Relaxed surfaces of MgO2Li2 (P-3m1)

Miller indices refer to the conventional cell with roughly a = 3.1 Å, c = 5.0 Å. A slab's termination, or an adsorbate's site, needn't be the most stable one. Unless it was free, the lattice is the bulk crystal's, which may come from another functional.

A (0001) slab (6 Li, 3 Mg and 6 O atoms), relaxed in r2SCAN:
15
Lattice="3.0801 0 0 -1.5401 2.6675 0 0 0 28.3501" pbc="T T F"
Li 0 1.778 7.171
O 1.54 0.889 7.845
Mg 0 0 9.048
O 0 1.778 10.251
Li 1.54 0.889 10.938
Li 0 1.778 12.285
O 1.54 0.889 12.972
Mg 0 0 14.175
O 0 1.778 15.378
Li 1.54 0.889 16.066
Li 0 1.778 17.412
O 1.54 0.889 18.099
Mg 0 0 19.302
O 0 1.778 20.505
Li 1.54 0.889 21.18

A (01-11) slab (12 Li, 6 Mg and 12 O atoms), relaxed in r2SCAN:
30
Lattice="3.0801 0 0 -1.5401 5.7775 0 0 0 27.5601" pbc="T T F"
Li 1.54 3.299 7.097
O 0 4.316 7.62
Mg 0 0.003 7.934
O 1.54 1.456 8.066
Li 0 2.499 8.524
Li 0 4.491 9.53
O 1.54 5.527 10.01
Mg 1.54 1.239 10.227
O 0 2.705 10.456
Li 1.54 3.728 10.937
Li 1.54 5.745 11.895
O 1.54 0.989 12.365
Mg 0 2.463 12.597
O 1.54 3.94 12.83
Li 0 4.96 13.302
Li 1.54 1.198 14.259
O 0 2.218 14.731
Mg 1.54 3.695 14.963
O 0 5.169 15.196
Li 0 0.412 15.665
Li 0 2.43 16.623
O 1.54 3.453 17.104
Mg 0 4.919 17.333
O 0 0.63 17.55
Li 1.54 1.667 18.03
Li 1.54 3.659 19.036
O 0 4.702 19.494
Mg 0 0.378 19.626
O 1.54 1.842 19.94
Li 0 2.859 20.463

A (02-21) slab (16 Li, 8 Mg and 16 O atoms), relaxed in r2SCAN:
40
Lattice="3.0801 0 0 -1.5401 10.5911 0 0 0 24.4705" pbc="T T F"
Li 1.548 3.852 6.342
O 0.008 4.571 6.963
Li 0.008 9.063 7.716
Mg 1.548 5.817 7.776
O 0.008 7.139 8.254
O 1.548 9.942 8.44
Li 0.008 3.891 8.781
Li 1.548 8.017 8.959
Mg 1.548 0.677 9.09
O 0.008 2.044 9.533
O 1.548 4.919 9.648
Li 1.548 2.991 10.19
Mg 0.008 6.294 10.249
Li 1.548 9.679 10.364
O 1.548 7.688 10.834
O 0.008 10.558 11.036
Li 0.008 8.572 11.515
Mg 0.008 1.385 11.586
Li 1.548 4.689 11.579
O 1.548 2.759 12.131
O 0.008 5.579 12.289
Li 0.008 3.65 12.84
Mg 1.548 6.954 12.833
Li 0.008 10.358 12.905
O 0.008 8.372 13.384
O 0.008 0.65 13.586
Li 1.548 9.251 14.056
Mg 1.548 2.044 14.171
Li 0.008 5.348 14.229
O 0.008 3.42 14.771
O 1.548 6.295 14.886
Mg 0.008 7.662 15.33
Li 0.008 0.321 15.462
Li 1.548 4.448 15.637
O 1.548 8.987 15.98
O 1.548 1.2 16.166
Mg 0.008 2.522 16.644
Li 0.008 9.867 16.705
O 1.548 3.768 17.455
Li 0.008 4.492 18.072

A (11-21) slab (14 Li, 7 Mg and 14 O atoms), relaxed in r2SCAN:
35
Lattice="5.3349 0 0 2.6675 5.3513 0 0 0 24.2574" pbc="T T F"
Li 5.09 0.1 6.837
O 3.56 4.162 7.406
Li 2.534 2.618 7.453
O 3.785 1.061 7.661
Mg 5.218 4.969 7.979
Li 4.69 2.585 8.215
O 6.331 3.447 8.699
Mg 2.764 4.424 9.301
O 1.778 0.257 9.677
Li 3.545 1.057 9.687
Li 1.647 2.151 9.949
O 3.573 2.867 10.304
Mg 5.342 4.029 10.68
O 7.122 5.203 10.975
Li 0.89 0.499 11.258
Li 4.436 1.767 11.575
O 6.221 2.449 11.735
Mg 2.667 3.578 12.129
O 4.449 4.708 12.523
Li 3.567 0.039 12.683
Li 1.778 1.307 13
O 3.548 1.954 13.282
Mg 5.328 3.128 13.577
O 7.097 4.29 13.954
Li 3.688 5.006 14.308
Li 4.458 0.749 14.571
O 0.889 1.548 14.581
Mg 2.571 2.732 14.956
O 4.339 3.709 15.558
Li 5.98 4.572 16.042
Mg 5.452 2.188 16.278
O 4.218 0.744 16.597
Li 2.801 4.538 16.804
O 1.775 2.995 16.851
Li 2.912 1.705 17.421
